Relaxed structures from a DFT study of interstitial H near the interface of SiO2 on the polar faces of GaN

They can include metastable forms and reference structures, such as a clean host or a free molecule. Learned potentials proposed many of the starting structures, and made any amorphous part.

A periodic cell (Ga79H7N75O73Si33, net moment 1 μB), relaxed in HSE06:
267
Lattice="11.4786 0 0 -0.4415 11.4701 0 0.483 -0.349 25.1699" pbc="T T T"
N 2.245 8.856 0.255
Ga 4.078 9.424 0.372
N 8.464 7.23 0.481
N 4.629 11.229 0.537
N 5.43 7.974 0.649
N 9.39 4.195 0.69
N 6.254 4.885 0.731
N 3.231 5.753 0.693
N 0.127 6.498 0.693
N 1.911 0.464 0.816
N 1.021 3.479 0.848
N 10.728 9.577 0.835
N 7.723 10.364 0.828
N 10.323 1.195 0.91
N 7.215 1.931 0.905
N 4.115 2.734 0.958
Ga 1.893 7.076 1.238
Ga 8.021 5.444 1.258
Ga 10.269 7.748 1.261
Ga 7.193 8.555 1.335
Ga 1.055 10.098 1.31
Ga 6.774 0.125 1.419
Ga 3.723 0.903 1.374
Ga 8.995 2.448 1.45
Ga 2.771 4.013 1.438
Ga 11.134 4.754 1.358
Ga 4.999 6.203 1.384
Ga 0.578 1.71 1.5
Ga 5.887 3.192 1.53
Ga 9.466 10.898 1.507
H 4.196 9.324 2.502
N 8.073 5.505 3.246
N 1.92 7.067 3.226
N 10.268 7.783 3.239
N 3.7 0.895 3.34
N 11.163 4.734 3.311
N 5.005 6.262 3.32
N 7.204 8.541 3.281
N 1.052 10.074 3.269
N 6.768 0.129 3.359
N 0.604 1.681 3.414
N 8.972 2.448 3.392
N 5.883 3.194 3.437
N 2.782 3.993 3.365
N 9.428 10.852 3.42
N 4.141 9.321 3.514
Ga 0.139 6.529 3.908
Ga 8.531 7.264 3.946
Ga 1.929 0.383 3.983
Ga 10.307 1.177 4.036
Ga 7.216 1.916 4.026
Ga 4.096 2.697 4.017
Ga 1.014 3.483 4.002
Ga 9.393 4.253 3.97
Ga 6.336 4.996 3.992
Ga 3.229 5.784 3.961
Ga 5.487 8.003 4.024
Ga 2.322 8.806 3.994
Ga 10.758 9.548 3.953
Ga 7.652 10.317 3.998
Ga 4.579 11.147 4.054
N 1.912 0.383 5.928
N 1.013 3.465 5.929
N 9.388 4.249 5.916
N 6.323 5.001 5.934
N 3.246 5.769 5.903
N 0.147 6.524 5.876
N 8.525 7.279 5.904
N 2.359 8.827 5.932
N 10.765 9.56 5.902
N 7.651 10.323 5.943
N 10.303 1.166 5.974
N 7.194 1.919 5.955
N 4.093 2.698 5.959
N 5.459 8.037 5.96
N 4.567 11.107 5.983
Ga 11.164 4.736 6.542
Ga 1.92 7.033 6.534
Ga 10.291 7.791 6.549
Ga 6.784 0.136 6.607
Ga 3.66 0.905 6.592
Ga 0.61 1.676 6.58
Ga 8.96 2.457 6.553
Ga 5.875 3.217 6.575
Ga 2.764 3.999 6.569
Ga 8.072 5.511 6.607
Ga 5.001 6.258 6.61
Ga 7.221 8.547 6.612
Ga 4.132 9.31 6.606
Ga 1.026 10.086 6.603
Ga 9.433 10.822 6.562
N 3.654 0.902 8.531
N 0.62 1.669 8.532
N 8.939 2.453 8.477
N 5.861 3.227 8.518
N 2.734 4.009 8.505
N 11.155 4.716 8.483
N 1.942 7.039 8.454
N 10.278 7.796 8.501
N 9.45 10.811 8.508
N 6.785 0.138 8.55
N 8.048 5.507 8.568
N 5.004 6.265 8.562
N 7.219 8.555 8.565
N 4.144 9.311 8.569
N 1.03 10.091 8.568
Ga 10.285 1.172 9.035
Ga 0.171 6.518 9.022
Ga 4.064 2.728 9.081
Ga 9.388 4.219 9.145
Ga 4.561 11.13 9.145
Ga 1.917 0.395 9.248
Ga 7.183 1.948 9.151
Ga 0.991 3.461 9.197
Ga 3.228 5.767 9.198
Ga 8.531 7.278 9.221
Ga 5.478 8.022 9.232
Ga 2.349 8.793 9.16
Ga 10.762 9.542 9.224
Ga 7.694 10.34 9.193
Ga 6.281 4.982 9.264
N 10.25 1.182 10.912
N 0.229 6.518 10.888
N 4 2.758 10.962
N 7.141 1.955 11.095
N 9.369 4.202 11.083
N 3.24 5.763 11.117
N 2.389 8.796 11.104
N 7.756 10.366 11.136
N 4.547 11.149 11.12
N 0.911 3.432 11.215
N 8.525 7.264 11.198
N 5.497 8.048 11.247
N 1.939 0.404 11.301
N 6.228 4.954 11.276
N 10.801 9.483 11.255
Ga 4.141 9.342 11.509
Ga 11.115 4.84 11.622
Ga 6.81 0.157 11.707
Ga 3.757 1.043 11.749
Ga 0.452 1.58 11.712
Ga 8.936 2.411 11.681
Ga 5.733 3.117 11.735
Ga 10.361 7.599 11.689
Ga 9.553 10.904 11.698
Ga 2.728 3.997 11.798
Ga 8.032 5.445 11.787
Ga 1.906 6.998 11.794
Ga 7.283 8.617 11.898
Ga 1.105 10.028 11.918
Ga 4.922 6.269 11.978
O 10.644 6.023 13.085
O 10.939 0.3 13.21
O 4.893 2.05 13.214
H 2.732 3.939 13.328
H 1.693 6.921 13.308
O 6.646 -0.16 13.449
O 8.948 1.989 13.445
O 8.195 5.293 13.578
O 7.407 8.947 13.691
O 1.459 9.732 13.663
O 4.77 6.398 13.806
Si 9.815 0.917 14.269
Si 9.611 5.567 14.264
Si 7.066 10.36 14.407
Si 4.95 2.413 14.814
O 8.476 11.129 14.781
O 6.043 3.625 14.909
O 10.133 4.248 15.013
O 3.117 8.057 14.991
Si 2.362 9.483 14.951
O 3.537 10.615 14.951
Si 3.906 6.657 15.142
O 3.493 2.887 15.322
O 2.801 5.461 15.328
O 9.607 6.816 15.298
O 10.574 1.666 15.485
O 5.409 1.182 15.741
O 0.969 3.479 15.713
O 6.086 10.227 15.707
Si 2.483 3.996 15.925
Si 10.881 3.185 15.961
Si 4.723 11.063 15.961
O 7.35 5.821 16.057
Si 6.765 4.294 16.194
O 1.49 9.619 16.291
Si 8.497 6.925 16.451
O 4.764 6.744 16.56
O 7.896 3.281 16.732
O 8.147 8.497 16.675
O 10.436 9.876 16.823
O 5.623 4.415 17.341
O 10.34 3.316 17.503
O 2.652 4.074 17.508
Si 0.429 9.61 17.471
Si 8.971 9.646 17.477
O 4.217 10.791 17.474
O 8.049 10.957 17.689
Si 5.252 5.904 17.877
O 9.089 6.455 17.882
Si 8.81 3.183 18.071
O 0.473 8.175 18.245
O 0.814 10.813 18.503
O 6.578 6.403 18.719
O 8.546 1.8 18.849
Si 2.716 4.85 18.897
O 4.041 5.786 18.939
Si 4.836 -0.173 18.993
Si 7.96 0.307 18.995
O 9.357 9.208 18.996
O 8.353 4.345 19.117
O 1.417 5.791 19.115
Si 8.116 5.949 19.074
O 6.371 0.287 19.154
O 3.933 1.155 19.236
Si 0.956 7.288 19.51
Si 1.129 -0.145 20.035
O 2.813 3.649 19.955
O 3.978 10.055 19.982
O 2.254 8.017 20.135
O 1.615 1.374 20.296
Si 3.08 2.094 20.252
Si 9.392 10.109 20.344
O 8.086 11.05 20.338
O 8.586 6.614 20.465
O 10.632 11.131 20.48
O 11.217 7.137 20.589
Si 2.81 9.345 20.86
O 1.599 10.4 20.988
Si 9.772 7.37 21.263
O 9.467 8.951 21.455
O 3.956 2.204 21.606
O 5.343 0.048 22.257
O 3.154 8.876 22.391
Si 4.812 1.487 22.742
O 9.696 6.789 22.805
O 0.972 7.672 23.426
O 6.067 2.176 23.519
O 4.897 4.362 23.54
O 11.051 4.588 23.523
O 2.333 5.111 23.531
O 7.037 6.576 23.523
O 9.784 2.214 23.622
O 8.357 4.382 23.623
O 7.9 -0.244 23.698
O 4.385 6.831 23.699
Si 2.134 8.728 23.659
O 5.486 9.031 23.735
Ga 5.713 10.883 23.704
O 1.121 1.241 23.751
O 8.232 8.65 23.791
O 1.585 10.254 23.779
O 3.695 1.038 23.888
Ga 0.739 5.909 23.901
Si 8.57 7.075 23.916
O 9.971 10.615 23.858
Si 9.793 3.756 24.04
Ga 6.609 3.94 23.963
Si 5.809 7.483 24.046
Ga 10.866 0.886 24.112
Si 3.794 5.356 24.069
Si 2.307 0.305 24.232
Si 8.494 10.159 24.244
H 1.507 3.064 24.998
H 11.142 9.359 24.992
H 7.69 1.554 25.052
H 4.659 2.393 25.114

A periodic cell (Ga158H13N150O146Si66, charge +1), relaxed in HSE06:
533
Lattice="11.0371 11.4701 0 -11.9201 11.4701 0 0.483 -0.349 25.1699" pbc="T T T"
N 2.233 8.864 0.279
Ga 4.062 9.428 0.346
N -9.169 8.859 0.439
N -3.017 7.215 0.503
N -3.472 18.704 0.494
N -6.883 11.125 0.613
N 4.61 11.222 0.552
N -2.099 4.189 0.696
N 3.219 5.758 0.699
N 0.116 6.5 0.698
N -6.065 8.017 0.694
N 5.41 7.99 0.654
N -2.54 15.674 0.706
N -5.677 16.369 0.742
N 5.806 16.353 0.742
N 2.783 17.214 0.719
N -0.322 17.962 0.721
N 1.01 3.481 0.846
N -0.769 9.579 0.828
N -3.758 10.362 0.849
N 7.709 10.364 0.838
N 1.451 11.934 0.824
N -1.205 21.044 0.839
N -1.164 1.191 0.913
N -10.023 11.944 0.851
N -1.612 12.675 0.91
N -4.723 13.409 0.903
N 6.759 13.4 0.908
N 0.568 14.95 0.857
N -7.81 14.207 0.967
N 3.662 14.203 0.961
Ga 1.877 7.071 1.237
Ga -7.401 9.358 1.223
Ga -3.466 5.441 1.26
Ga -1.23 7.749 1.253
Ga -4.28 8.556 1.327
Ga 7.181 8.558 1.334
Ga -10.44 10.1 1.321
Ga 1.026 10.105 1.305
Ga -3.91 16.919 1.262
Ga 1.442 18.546 1.266
Ga -1.658 19.217 1.262
Ga -2.494 2.442 1.443
Ga 2.762 4.009 1.433
Ga -0.357 4.753 1.351
Ga 4.986 6.21 1.383
Ga -5.161 11.595 1.391
Ga 6.32 11.596 1.416
Ga -8.196 12.365 1.361
Ga 3.263 12.378 1.367
Ga -2.946 13.92 1.443
Ga 2.32 15.482 1.438
Ga -0.796 16.223 1.369
Ga 4.557 17.68 1.373
Ga 0.568 1.712 1.501
Ga -2.029 10.906 1.497
Ga 9.458 10.896 1.504
Ga 0.118 13.184 1.496
Ga -6.041 14.669 1.527
Ga 5.434 14.665 1.529
H 4.212 9.318 2.496
N -3.418 5.504 3.249
N 1.907 7.07 3.226
N -1.224 7.785 3.238
N -7.386 9.326 3.22
N 1.458 18.526 3.248
N -1.667 19.254 3.245
N -0.329 4.737 3.308
N -6.491 6.263 3.311
N 4.99 6.268 3.321
N -4.286 8.544 3.276
N 7.189 8.543 3.284
N -10.455 10.08 3.281
N 1.04 10.073 3.265
N -5.166 11.599 3.347
N -8.24 12.372 3.335
N 3.243 12.364 3.338
N -0.773 16.202 3.322
N -3.862 16.979 3.252
N 0.584 1.688 3.418
N -2.522 2.448 3.39
N 2.768 3.995 3.363
N -2.057 10.855 3.416
N 9.413 10.851 3.421
N 6.311 11.599 3.359
N 0.148 13.15 3.414
N -2.967 13.919 3.391
N -6.051 14.67 3.437
N 5.426 14.667 3.438
N 2.326 15.456 3.369
N 4.129 9.322 3.503
Ga 0.121 6.532 3.897
Ga -2.971 7.269 3.934
Ga -6.063 8.057 3.922
Ga -9.128 8.825 3.932
Ga -0.737 9.55 3.942
Ga 2.776 17.251 3.949
Ga -0.316 18 3.907
Ga -3.402 18.736 3.943
Ga -1.186 1.178 4.029
Ga 1 3.485 3.994
Ga -2.1 4.254 3.961
Ga -5.161 5.007 3.98
Ga 3.216 5.782 3.953
Ga 5.474 8.004 4.023
Ga 2.309 8.809 3.986
Ga -3.842 10.322 3.971
Ga 7.64 10.32 3.991
Ga -6.933 11.087 3.962
Ga 4.565 11.149 4.047
Ga -10.006 11.856 3.967
Ga 1.471 11.854 3.974
Ga -1.63 12.65 4.025
Ga -4.728 13.377 4.011
Ga 6.759 13.39 4.018
Ga -7.837 14.161 4.003
Ga 3.641 14.167 4.01
Ga 0.558 14.951 3.998
Ga -2.544 15.721 3.965
Ga -5.599 16.467 3.985
Ga -1.173 21.019 3.95
N 0.999 3.469 5.922
N -2.104 4.251 5.908
N -5.171 5.006 5.923
N 3.231 5.771 5.896
N 0.134 6.528 5.868
N -2.969 7.28 5.894
N -6.051 8.053 5.891
N -9.127 8.832 5.89
N 2.347 8.83 5.924
N -0.724 9.562 5.893
N -3.84 10.325 5.922
N 7.635 10.325 5.939
N -6.932 11.094 5.922
N -10.024 11.856 5.917
N 1.458 11.852 5.921
N -4.744 13.389 5.943
N 6.737 13.39 5.949
N -7.842 14.17 5.95
N 0.557 14.935 5.926
N -2.549 15.721 5.912
N -5.613 16.476 5.929
N 2.788 17.238 5.892
N -0.312 17.996 5.875
N -3.412 18.752 5.903
N -1.171 21.03 5.899
N 5.442 8.041 5.957
N 4.552 11.107 5.977
N -1.631 12.638 5.967
N 9.847 12.637 5.97
N 3.636 14.167 5.955
Ga -0.328 4.737 6.529
Ga 1.906 7.035 6.523
Ga -1.205 7.795 6.533
Ga -2.062 10.822 6.542
Ga -2.979 13.927 6.537
Ga 8.503 13.93 6.54
Ga -0.771 16.205 6.531
Ga 1.467 18.513 6.504
Ga -1.644 19.263 6.54
Ga 0.598 1.677 6.566
Ga 2.751 3.998 6.557
Ga -3.423 5.514 6.59
Ga 4.986 6.259 6.601
Ga -4.288 8.549 6.566
Ga 7.206 8.55 6.605
Ga -7.364 9.314 6.57
Ga 4.117 9.313 6.601
Ga 1.011 10.088 6.593
Ga 9.421 10.823 6.552
Ga -5.162 11.601 6.565
Ga 6.328 11.609 6.598
Ga -8.267 12.367 6.553
Ga 3.204 12.377 6.582
Ga 0.154 13.147 6.568
Ga -6.06 14.688 6.557
Ga 5.419 14.693 6.56
Ga 2.308 15.471 6.558
Ga -3.864 16.982 6.598
Ga 4.544 17.746 6.569
Ga 0.577 21.555 6.574
N 1.93 7.042 8.443
N 1.486 18.516 8.429
N 0.608 1.67 8.519
N 2.719 4.011 8.495
N -0.336 4.717 8.469
N -1.213 7.798 8.485
N -4.279 8.555 8.528
N -7.35 9.315 8.542
N -2.041 10.809 8.489
N 9.437 10.81 8.497
N -5.154 11.607 8.518
N 6.329 11.61 8.542
N -8.276 12.372 8.502
N 3.2 12.374 8.522
N 0.167 13.138 8.521
N -2.997 13.924 8.461
N 8.482 13.925 8.463
N -6.074 14.699 8.501
N 5.404 14.699 8.503
N 2.276 15.481 8.494
N -0.779 16.185 8.472
N 4.548 17.742 8.529
N -1.656 19.268 8.491
N 0.575 21.563 8.547
N -3.445 5.509 8.55
N 4.989 6.267 8.553
N 7.204 8.558 8.557
N 4.13 9.314 8.565
N 1.016 10.093 8.56
N -3.887 16.98 8.558
Ga 0.157 6.52 9.005
Ga -1.651 12.642 9.01
Ga 9.83 12.644 9.014
Ga -0.282 17.989 9.002
Ga -2.104 4.222 9.127
Ga -6.931 11.132 9.117
Ga 4.548 11.135 9.136
Ga -4.754 13.416 9.125
Ga 6.726 13.423 9.137
Ga -7.869 14.198 9.06
Ga 3.609 14.203 9.066
Ga -2.546 15.69 9.129
Ga 1.894 20.266 9.136
Ga 0.976 3.46 9.185
Ga 3.214 5.768 9.19
Ga -2.966 7.283 9.194
Ga -6.016 8.026 9.199
Ga 5.465 8.022 9.221
Ga 2.333 8.793 9.151
Ga -0.732 9.542 9.209
Ga -3.803 10.34 9.16
Ga 7.681 10.343 9.183
Ga -10.011 11.866 9.223
Ga 1.464 11.867 9.239
Ga 0.534 14.93 9.186
Ga 5.824 16.457 9.239
Ga 2.773 17.244 9.173
Ga -3.402 18.751 9.209
Ga -1.169 21.013 9.209
Ga -5.653 16.45 9.25
N 0.221 6.521 10.867
N -1.686 12.653 10.884
N 9.793 12.655 10.888
N -7.933 14.23 10.942
N 3.546 14.231 10.945
N -0.221 17.989 10.866
N -2.122 4.207 11.062
N 3.226 5.764 11.109
N 2.375 8.799 11.093
N -3.736 10.368 11.104
N 7.744 10.371 11.124
N -6.944 11.151 11.097
N 4.534 11.151 11.113
N -4.795 13.426 11.07
N 6.683 13.43 11.081
N -2.565 15.676 11.066
N 2.784 17.237 11.094
N 1.934 20.272 11.082
N 0.896 3.431 11.203
N -2.969 7.269 11.169
N -5.994 8.053 11.214
N 5.485 8.051 11.234
N -0.689 9.485 11.244
N 0.453 14.899 11.204
N 5.774 16.428 11.249
N -3.409 18.741 11.182
N -1.128 20.956 11.244
N -9.99 11.878 11.277
N 1.488 11.877 11.287
N -5.703 16.424 11.258
Ga -7.349 9.342 11.461
Ga 4.129 9.341 11.476
Ga -0.377 4.844 11.603
Ga -0.818 16.313 11.605
Ga 0.436 1.574 11.694
Ga -1.133 7.595 11.668
Ga -1.941 10.908 11.67
Ga 9.543 10.91 11.678
Ga -5.12 11.629 11.687
Ga 6.359 11.634 11.702
Ga -8.171 12.518 11.725
Ga 3.306 12.521 11.738
Ga -0.01 13.043 11.7
Ga -2.999 13.883 11.654
Ga 8.482 13.887 11.66
Ga -6.2 14.587 11.721
Ga 5.276 14.592 11.721
Ga -1.57 19.066 11.671
Ga 2.714 3.995 11.788
Ga -3.46 5.45 11.766
Ga 1.892 6.999 11.786
Ga 2.272 15.471 11.782
Ga -3.9 16.919 11.773
Ga 1.452 18.472 11.775
Ga -4.209 8.621 11.874
Ga 7.272 8.621 11.891
Ga 1.094 10.033 11.917
Ga 0.656 21.505 11.913
Ga 4.913 6.265 11.968
Ga 4.469 17.742 11.952
O -0.858 6.045 13.052
O -1.295 17.51 13.058
O -0.961 11.806 13.171
O 10.518 11.804 13.176
O -7.034 13.529 13.199
O 4.427 13.517 13.199
H 2.717 3.922 13.317
H 1.668 6.934 13.298
H 2.28 15.402 13.31
H 1.229 18.415 13.287
O -5.278 11.309 13.425
O 6.203 11.32 13.441
O -2.975 13.463 13.415
O 8.509 13.467 13.421
O -3.292 5.292 13.553
O -3.739 16.787 13.562
O -4.079 8.947 13.663
O 7.399 8.954 13.679
O -10.002 9.773 13.656
O 1.477 9.752 13.656
O 4.784 6.38 13.792
O 4.332 17.875 13.773
Si -1.877 5.575 14.242
Si -2.098 12.401 14.239
Si 9.387 12.404 14.245
Si -2.319 17.05 14.248
Si -4.408 10.364 14.383
Si 7.073 10.372 14.397
O -2.982 11.123 14.721
O 8.499 11.131 14.736
Si -6.964 13.892 14.806
Si 4.497 13.888 14.803
O 3.145 8.058 14.939
Si -9.103 9.498 14.947
Si 2.376 9.477 14.946
O -5.866 15.101 14.895
O 5.597 15.097 14.874
O 2.681 19.538 14.937
O -1.328 4.254 14.965
O -7.925 10.624 14.958
O 3.542 10.615 14.963
O -1.794 15.718 14.969
Si 3.925 6.657 15.131
Si 3.466 18.139 15.11
O 2.817 5.468 15.326
O -1.878 6.821 15.274
O -8.419 14.37 15.318
O 3.047 14.375 15.319
O 2.361 16.944 15.286
O -2.3 18.289 15.288
O -0.893 1.682 15.458
O -1.347 13.147 15.457
O 0.978 3.496 15.705
O -5.371 10.244 15.693
O 6.104 10.251 15.705
O -6.499 12.661 15.728
O 4.96 12.661 15.732
O 0.523 14.964 15.664
Si -0.59 3.203 15.938
Si 2.493 4.006 15.932
Si -1.04 14.668 15.93
Si 2.031 15.489 15.905
O -4.131 5.828 16.024
Si -6.737 11.073 15.968
Si 4.731 11.071 15.968
O -4.546 17.292 16.052
Si -5.144 15.768 16.185
Si 6.317 15.773 16.161
O 1.501 9.563 16.288
O 1.076 21.08 16.297
Si -2.984 6.93 16.433
O -6.715 6.761 16.524
O 4.785 6.759 16.545
Si -3.401 18.398 16.452
O -3.324 8.502 16.661
O 8.183 8.503 16.675
O -4.021 14.748 16.724
O 7.448 14.76 16.698
O -1.021 9.851 16.829
O -1.437 21.341 16.85
O -6.291 15.897 17.324
O 5.167 15.898 17.299
O -1.147 3.337 17.47
O 2.651 4.085 17.515
Si -2.492 9.635 17.48
Si 0.448 9.572 17.478
Si 9.012 9.642 17.49
O -7.23 10.8 17.482
O 4.231 10.796 17.481
O -1.572 14.804 17.471
O 2.159 15.596 17.487
Si 0.037 21.078 17.501
O -3.397 10.96 17.683
O 8.091 10.957 17.684
Si 4.809 17.39 17.843
Si 5.27 5.917 17.866
O -2.389 6.45 17.858
O -2.807 17.928 17.88
Si -2.677 3.194 18.04
Si -3.097 14.656 18.058
O 0.482 8.142 18.262
O 0.089 19.65 18.285
O -10.605 10.807 18.534
O 0.853 10.777 18.501
O -4.9 6.414 18.678
O 6.6 6.409 18.708
O -3.34 13.272 18.836
O 8.104 13.28 18.815
Si 2.745 4.848 18.913
O 4.058 5.805 18.925
Si 2.28 16.337 18.893
O 3.602 17.277 18.905
O -2.119 9.188 18.998
O 9.384 9.207 19.013
Si -7.048 11.292 19.011
Si 4.423 11.277 19.01
Si -3.924 11.778 18.994
Si 7.55 11.779 18.985
O -3.142 4.348 19.088
Si -3.369 5.954 19.05
O -3.553 15.818 19.105
Si -3.783 17.423 19.072
O 1.443 5.777 19.165
O 5.963 11.722 19.155
O -5.512 11.756 19.155
O 0.996 17.275 19.185
O -7.944 12.622 19.261
O 3.531 12.606 19.276
Si 0.953 7.269 19.543
Si 0.552 18.78 19.57
O 2.422 15.114 19.918
O 2.888 3.647 19.965
O 4.009 10.024 19.989
O -7.46 10.052 19.998
Si 0.71 11.322 20.021
Si -10.735 11.326 20.067
O 2.23 8.029 20.179
O 1.17 12.858 20.242
Si 2.644 13.562 20.247
O 1.839 19.505 20.22
O 1.651 1.387 20.305
Si -2.069 10.088 20.347
O -3.354 11.056 20.336
O 8.139 11.084 20.334
Si -8.793 13.56 20.281
O -2.906 6.61 20.443
Si 9.426 10.118 20.355
O -0.814 11.095 20.474
O 10.688 11.109 20.507
O -3.311 18.081 20.466
O -0.274 7.102 20.61
O -0.685 18.641 20.632
Si -8.608 9.364 20.926
Si 2.822 9.354 20.876
O -9.812 10.435 21.042
O 1.651 10.453 21
Si -1.727 7.344 21.273
Si -2.143 18.855 21.277
O -2.002 8.931 21.459
O -2.47 20.432 21.472
O -7.935 13.651 21.646
O 3.46 13.68 21.639
O 4.908 11.551 22.256
O 3.149 8.896 22.419
O -6.582 11.491 22.35
O -8.233 8.915 22.451
O -1.84 6.738 22.801
Si -7.079 12.94 22.794
Si 4.343 12.972 22.758
O -2.222 18.281 22.823
O 0.964 7.667 23.441
O -5.743 8.956 23.425
O 4.904 4.407 23.537
O -0.425 4.571 23.537
O 2.325 5.115 23.538
O 7.016 6.579 23.526
O -5.845 13.685 23.548
O 4.479 15.933 23.509
O -0.869 16.089 23.545
O 0.696 19.124 23.525
O -1.688 2.2 23.634
O -3.123 4.364 23.622
O -2.153 13.724 23.623
O 5.568 13.686 23.557
O 1.893 16.514 23.569
O 1.13 1.18 23.745
O -4.494 6.563 23.665
O 4.359 6.859 23.72
Si 2.117 8.731 23.671
O 5.475 9.044 23.733
Ga 5.702 10.895 23.699
O 7.446 11.232 23.719
O -3.559 15.914 23.655
O -3.146 8.646 23.826
O 8.201 8.643 23.811
O 1.545 10.246 23.8
Ga -5.872 10.696 23.789
O -1.568 10.668 23.84
O -4.131 11.226 23.82
O 0.661 12.717 23.76
O 3.847 18.375 23.805
Si 1.868 20.172 23.775
Ga 0.727 5.904 23.901
Si -2.945 7.064 23.933
O -9.796 10.207 23.875
O 9.957 10.599 23.87
O -8.216 12.532 23.948
O 3.242 12.478 23.903
Ga 0.334 17.375 23.929
Si -3.365 18.536 23.923
Si -1.691 3.744 24.042
Si 5.797 7.493 24.047
Ga -5.311 15.434 23.963
Ga 6.158 15.463 23.963
Ga -0.606 0.868 24.11
Si 3.784 5.371 24.072
Si -5.734 7.555 24.096
Ga -1.084 12.384 24.104
Si -2.129 15.26 24.053
Si 3.342 16.853 24.093
Si 1.84 11.771 24.236
Si -3.031 10.175 24.252
Si 8.479 10.153 24.252
Si -9.587 11.755 24.263
H 1.5 3.065 24.996
H -0.361 9.359 24.986
H -4.267 13.019 25.049
H 1.057 14.546 25.005
H -0.773 20.819 24.995
H 7.23 13.03 25.056
H -7.26 13.868 25.123
H 4.226 13.863 25.116
